Relaxed surfaces of MoC (P42mc)

Miller indices refer to the conventional cell with roughly a = 2.9 Å, c = 10.1 Å. A slab's termination, or an adsorbate's site, needn't be the most stable one. Unless it was free, the lattice is the bulk crystal's, which may come from another functional.

A (001) slab (8 C and 8 Mo atoms), relaxed in r2SCAN with the first 8 atoms held:
16
Lattice="2.8669 0 0 0 2.8669 0 0 0 33.0096" pbc="T T F"
C 1.433 1.433 12.321
Mo 0 0 13.154
C 0 1.433 14.833
Mo 1.433 0 15.658
C 1.433 1.433 17.351
Mo 0 0 18.184
C 1.433 0 19.864
Mo 0 1.433 20.689
C 1.433 1.433 7.505
Mo 0 0 8.088
C 1.433 0 9.81
Mo 0 1.433 10.628
C 1.433 1.433 22.368
Mo 0 0 23.213
C 0 1.433 24.908
Mo 1.433 0 25.631

A (001) slab (8 C and 8 Mo atoms), relaxed in r2SCAN with the first 8 atoms held:
16
Lattice="2.8669 0 0 0 2.8669 0 0 0 33.0232" pbc="T T F"
C 0 1.433 12.321
Mo 1.433 0 13.146
C 1.433 1.433 14.839
Mo 0 0 15.672
C 1.433 0 17.351
Mo 0 1.433 18.177
C 1.433 1.433 19.869
Mo 0 0 20.703
C 1.433 0 7.508
Mo 0 1.433 8.091
C 1.433 1.433 9.812
Mo 0 0 10.637
C 0 1.433 22.376
Mo 1.433 0 23.209
C 1.433 1.433 24.904
Mo 0 0 25.66

A (103) slab (20 C and 20 Mo atoms), relaxed in r2SCAN with the first 16 atoms held:
40
Lattice="2.8669 0 0 0 13.2363 0 0 0 24.9346" pbc="T T F"
Mo 0 3.828 10.559
C 0 6.036 10.56
C 1.433 12.655 10.56
C 1.433 2.264 11.107
Mo 0 9.515 11.648
Mo 1.433 5.732 12.186
C 1.433 7.951 12.197
Mo 0 12.35 12.186
Mo 0 1.966 12.738
C 0 4.174 12.74
C 1.433 10.792 12.74
C 1.433 0.401 13.286
Mo 0 7.652 13.828
Mo 1.433 3.869 14.365
C 1.433 6.088 14.376
Mo 0 10.488 14.365
Mo 0 13.129 7.377
C 1.433 11.617 7.846
Mo 0 2.821 7.899
Mo 1.433 9.443 7.954
C 1.433 1.253 8.296
C 0 7.908 8.4
Mo 0 5.769 8.466
C 1.433 4.14 8.861
Mo 0 11.387 9.495
Mo 0 0.973 9.987
Mo 1.433 7.613 10.048
C 1.433 9.804 10.004
Mo 0 0.118 14.908
C 0 2.298 14.865
C 1.433 8.93 14.919
C 1.433 11.789 15.413
Mo 0 5.719 16.086
C 1.433 4.17 16.425
Mo 1.433 1.976 16.518
Mo 0 8.62 16.568
C 1.433 7.119 16.861
C 0 0.599 16.981
Mo 0 11.509 17.045
C 1.433 10.12 17.409

A (106) slab (32 C and 32 Mo atoms), relaxed in r2SCAN with the first 24 atoms held:
64
Lattice="2.8669 0 0 0 19.9276 0 0 0 25.4497" pbc="T T F"
C 1.433 0.95 10.922
Mo 0 2.608 10.918
C 1.433 5.931 10.92
Mo 0 7.585 10.909
C 1.433 10.914 10.922
Mo 0 12.572 10.918
C 0 14.657 11.644
Mo 1.433 16.311 11.632
Mo 0 0.134 12.365
C 1.433 3.456 12.367
Mo 0 5.11 12.356
C 1.433 8.439 12.37
Mo 0 10.097 12.365
C 1.433 18.403 12.37
C 0 12.183 13.091
Mo 1.433 13.837 13.08
C 1.433 0.982 13.815
Mo 0 2.635 13.804
C 1.433 5.965 13.817
Mo 0 7.623 13.813
C 1.433 15.929 13.817
Mo 0 17.587 13.813
C 0 9.708 14.539
Mo 1.433 11.362 14.527
Mo 1.433 3.755 7.439
C 0 2.35 7.514
C 1.433 5.843 8.04
Mo 0 7.404 8.075
Mo 0 12.463 8.101
Mo 0 17.512 8.144
C 1.433 11.037 8.183
C 1.433 16.1 8.208
Mo 1.433 1.27 8.734
C 0 19.557 8.762
C 1.433 8.368 9.388
Mo 0 10.05 9.434
C 1.433 13.43 9.437
C 1.433 3.426 9.504
Mo 0 5.087 9.522
Mo 0 15.08 9.462
C 0 17.168 10.222
Mo 1.433 18.815 10.234
C 1.433 3.489 15.245
Mo 0 5.159 15.246
Mo 0 0.199 15.264
C 1.433 13.419 15.285
Mo 0 15.098 15.282
C 1.433 18.464 15.254
C 0 7.207 15.942
Mo 1.433 8.858 15.941
Mo 0 2.807 16.72
C 1.433 10.904 16.73
C 1.433 15.974 16.737
Mo 0 17.619 16.699
C 1.433 1.17 16.753
Mo 0 12.567 16.753
C 0 4.861 17.373
Mo 1.433 6.363 17.363
Mo 0 0.143 18.047
C 1.433 8.479 18.029
C 1.433 13.597 17.992
C 1.433 18.645 17.953
Mo 0 9.926 18.086
Mo 0 15.002 18.069

A (112) slab (24 C and 24 Mo atoms), relaxed in r2SCAN with the first 16 atoms held:
48
Lattice="4.0543 0 0 0 10.8474 0 0 0 24.2937" pbc="T T F"
C 0 1.626 11.052
C 3.041 4.335 11.051
C 2.027 7.05 11.052
C 3.041 9.759 11.051
Mo 2.027 2.398 11.363
Mo 1.014 5.1 11.359
Mo 0 7.822 11.363
Mo 1.014 10.524 11.359
C 2.027 0.868 12.932
C 1.014 3.577 12.931
C 0 6.292 12.932
C 1.014 9.001 12.931
Mo 0 1.641 13.243
Mo 3.041 4.343 13.239
Mo 2.027 7.065 13.243
Mo 3.041 9.766 13.239
C 3.19 0.392 7.361
C 0.213 3.086 7.35
C 2.891 5.816 7.361
C 1.814 8.51 7.35
Mo 1.015 1.195 7.601
Mo 2.135 3.907 7.636
Mo 1.012 6.618 7.601
Mo 3.947 9.331 7.636
C 2.04 2.371 9.187
C 1.052 5.09 9.166
C 4.042 7.795 9.187
C 0.976 10.514 9.166
Mo 3.045 0.429 9.468
Mo 0.044 3.163 9.464
Mo 3.037 5.853 9.468
Mo 1.983 8.586 9.464
C 0.036 0.106 14.843
C 3.054 2.818 14.835
C 1.992 5.53 14.843
C 3.027 8.241 14.835
Mo 2.054 0.87 15.12
Mo 1.004 3.58 15.118
Mo 4.027 6.293 15.12
Mo 1.023 9.003 15.118
C 1.064 2.059 16.705
C 3.944 4.756 16.685
C 0.963 7.483 16.705
C 2.137 10.18 16.685
Mo 0.09 0.139 16.918
Mo 3.077 2.819 16.904
Mo 1.937 5.562 16.918
Mo 3.004 8.243 16.904
